Relaxed crystal structures

Y2ZnS4 (Fd-3m), relaxed in HSE06:
{"group": "Fd-3m", "origin": 2, "cell": {"a": 10.984}, "sites": [["Y", "16c", 0, 0, 0], ["Zn", "8b", 0.375, 0.375, 0.375], ["S", "32e", 0.2482, 0.2482, 0.2482]]}

Sr2ZnO2Cl2 (I4/mmm), relaxed in HSE06:
{"group": "I4/mmm", "cell": {"a": 4.067, "c": 15.396}, "sites": [["Sr", "4e", 0, 0, 0.3943], ["Zn", "2a", 0, 0, 0], ["O", "4c", 0, 0.5, 0], ["Cl", "4e", 0, 0, 0.1803]]}

Cu2ZnBr4 (I-42m), relaxed in HSE06:
{"group": "I-42m", "cell": {"a": 5.771, "c": 11.205}, "sites": [["Cu", "4d", 0, 0.5, 0.25], ["Zn", "2a", 0, 0, 0], ["Br", "8i", 0.2454, 0.2454, 0.1237]]}

CdZnGeS4 (I-4), relaxed in HSE06:
{"group": "I-4", "cell": {"a": 5.772, "c": 9.927}, "sites": [["Zn", "2a", 0, 0, 0], ["Cd", "2b", 0, 0, 0.5], ["Ge", "2c", 0, 0.5, 0.25], ["S", "8g", 0.2193, 0.2526, 0.1361]]}

HgZnGeS4 (I-4), relaxed in HSE06:
{"group": "I-4", "cell": {"a": 5.74, "c": 10.028}, "sites": [["Zn", "2a", 0, 0, 0], ["Hg", "2b", 0, 0, 0.5], ["Ge", "2c", 0, 0.5, 0.25], ["S", "8g", 0.2202, 0.2501, 0.1373]]}

KAgZnF4 (I4mm), relaxed in HSE06:
{"group": "I4mm", "cell": {"a": 4.046, "c": 12.735}, "sites": [["K", "2a", 0, 0, 0.357], ["Ag", "2a", 0, 0, 0.6533], ["Zn", "2a", 0, 0, 0.0052], ["F", "4b", 0, 0.5, 0.0051], ["F", "2a", 0, 0, 0.1613], ["F", "2a", 0, 0, 0.8421]]}

ZnInAlSe4 (I-4), relaxed in HSE06:
{"group": "I-4", "cell": {"a": 5.64, "c": 11.412}, "sites": [["Al", "2a", 0, 0, 0], ["In", "2b", 0, 0, 0.5], ["Zn", "2c", 0, 0.5, 0.25], ["Se", "8g", 0.2452, 0.2238, 0.1325]]}

ZnAl2Se4 (I-42m), relaxed in HSE06:
{"group": "I-42m", "cell": {"a": 5.453, "c": 11.386}, "sites": [["Al", "4d", 0, 0.5, 0.25], ["Zn", "2a", 0, 0, 0], ["Se", "8i", 0.2635, 0.2635, 0.1234]]}

HgZnGeS4 (I-4), relaxed in PBEsol:
{"group": "I-4", "cell": {"a": 5.632, "c": 9.958}, "sites": [["Zn", "2a", 0, 0, 0], ["Hg", "2b", 0, 0, 0.5], ["Ge", "2c", 0, 0.5, 0.25], ["S", "8g", 0.2271, 0.2407, 0.1395]]}

HgZnGeS4 (P-42c), relaxed in HSE06:
{"group": "P-42c", "cell": {"a": 5.739, "c": 10.059}, "sites": [["Zn", "2e", 0, 0, 0], ["Hg", "2f", 0.5, 0.5, 0], ["Ge", "2d", 0, 0.5, 0.25], ["S", "8n", 0.2233, 0.2534, 0.137]]}

HgZnGeS4 (Pc), relaxed in HSE06:
{"group": "Pn", "cell": {"a": 8.009, "b": 6.512, "c": 6.292, "beta": 89.94}, "sites": [["Zn", "2a", 0.25, 0.3123, 0], ["Hg", "2a", 0.7583, 0.316, -0.0012], ["Ge", "2a", 0.0021, 0.8188, -0.0022], ["S", "2a", 0.2638, 0.3061, 0.3752], ["S", "2a", 0.7382, 0.3365, 0.4046], ["S", "2a", 0.9896, 0.8367, 0.3504], ["S", "2a", 0.5178, 0.8653, 0.3624]]}
